Relaxed structures: Pnma Sb2Se3(101) on P-43m Cu3NbS4(110)

2 cells of Sb2Se3(101) on 3 of Cu3NbS4(110), with [010] along [1-10]; the film is strained by −2.2% and −3.5% in the plane and +2.3% along its normal. The learned potential PET-MAD placed the film on the substrate, for up to three pairs of terminations. DFT then relaxed up to 6 Å on each side of the interface, with the rest of the substrate held and the rest of the film rigid, and the same atoms of each slab alone.

The strained slab of Pnma Sb2Se3(101) alone (48 Sb and 72 Se atoms), relaxed in r2SCAN+rVV10:
120
Lattice="0 7.7043 0 -16.3433 0 0 0 0 40.32" pbc="T T F"
Se -1.025 0.471 6.838
Se -1.025 4.323 6.838
Se -4.098 2.396 8.167
Se -4.098 6.248 8.167
Se -7.564 2.4 8.428
Se -7.564 6.252 8.428
Sb -1.485 2.398 8.549
Sb -1.485 6.25 8.549
Sb -9.266 0.474 8.983
Sb -9.266 4.326 8.983
Sb -4.91 0.471 10.018
Sb -4.91 4.324 10.018
Se -11.687 2.4 10.059
Se -11.687 6.252 10.059
Sb -13.817 0.474 10.715
Sb -13.817 4.326 10.715
Se -2.551 0.472 11.045
Se -2.551 4.324 11.045
Se -15.638 2.4 11.54
Se -15.638 6.252 11.54
Se -8.752 0.474 11.557
Se -8.752 4.326 11.557
Se -5.587 2.396 12.245
Se -5.587 6.248 12.245
Sb -10.621 2.401 12.412
Sb -10.621 6.253 12.412
Se -12.74 0.474 13.067
Sb -3.158 2.42 13.145
Se -12.74 4.326 13.067
Sb -3.158 6.272 13.145
Sb -15.112 2.404 14.16
Sb -15.112 6.256 14.16
Se -0.586 0.476 14.388
Se -0.586 4.328 14.388
Sb -6.463 0.459 14.686
Sb -6.463 4.311 14.686
Se -3.821 0.464 15.044
Se -3.821 4.316 15.044
Se -9.593 0.475 15.227
Se -9.593 4.327 15.227
Se -6.525 2.388 16.535
Se -6.525 6.24 16.535
Se -12.295 2.404 16.714
Se -12.295 6.256 16.714
Sb -9.65 2.401 17.075
Sb -9.65 6.253 17.075
Se -15.541 2.392 17.389
Se -15.541 6.244 17.389
Sb -1.015 0.462 17.616
Sb -1.015 4.315 17.616
Sb -12.955 0.45 18.614
Se -3.275 2.382 18.641
Sb -12.955 4.302 18.614
Se -3.275 6.234 18.641
Sb -5.424 0.453 19.259
Sb -5.424 4.305 19.259
Se -10.508 0.471 19.49
Se -10.508 4.323 19.49
Se -7.245 2.385 20.072
Se -7.245 6.237 20.072
Se -0.455 0.48 20.248
Se -0.455 4.333 20.248
Se -13.529 2.396 20.812
Se -13.529 6.248 20.812
Sb -2.279 2.418 21.058
Sb -2.279 6.27 21.058
Se -4.427 0.489 21.673
Sb -11.082 2.42 21.689
Se -4.427 4.341 21.673
Sb -11.082 6.272 21.689
Sb -6.693 2.404 22.705
Sb -6.693 6.256 22.705
Se -8.51 0.476 22.933
Se -8.51 4.328 22.933
Sb -14.388 0.459 23.23
Sb -14.388 4.311 23.23
Se -11.746 0.464 23.588
Se -11.746 4.316 23.588
Se -1.175 0.475 23.772
Se -1.175 4.327 23.772
Se -14.449 2.388 25.079
Se -14.449 6.24 25.079
Se -3.876 2.404 25.258
Se -3.876 6.256 25.258
Sb -1.231 2.401 25.619
Sb -1.231 6.253 25.619
Se -7.122 2.392 25.934
Se -7.122 6.244 25.934
Sb -8.939 0.462 26.16
Sb -8.939 4.315 26.16
Sb -4.536 0.45 27.158
Se -11.2 2.382 27.186
Sb -4.536 4.302 27.158
Se -11.2 6.234 27.186
Sb -13.358 0.454 27.841
Sb -13.358 4.306 27.841
Se -2.08 0.467 28.018
Se -2.08 4.32 28.018
Se -15.231 2.386 28.655
Se -15.231 6.238 28.655
Se -8.363 0.46 28.783
Se -8.363 4.312 28.783
Se -5.119 2.395 29.258
Se -5.119 6.247 29.258
Sb -10.181 2.386 29.573
Sb -10.181 6.238 29.573
Se -12.317 0.463 30.203
Se -12.317 4.315 30.203
Sb -2.741 2.39 30.25
Sb -2.741 6.242 30.25
Sb -14.722 2.383 31.248
Sb -14.722 6.235 31.248
Sb -6.132 0.465 31.752
Se -0.083 0.458 31.811
Sb -6.132 4.317 31.752
Se -0.083 4.31 31.811
Se -3.507 0.467 32.126
Se -3.507 4.32 32.126
Se -6.612 2.393 33.462
Se -6.612 6.245 33.462
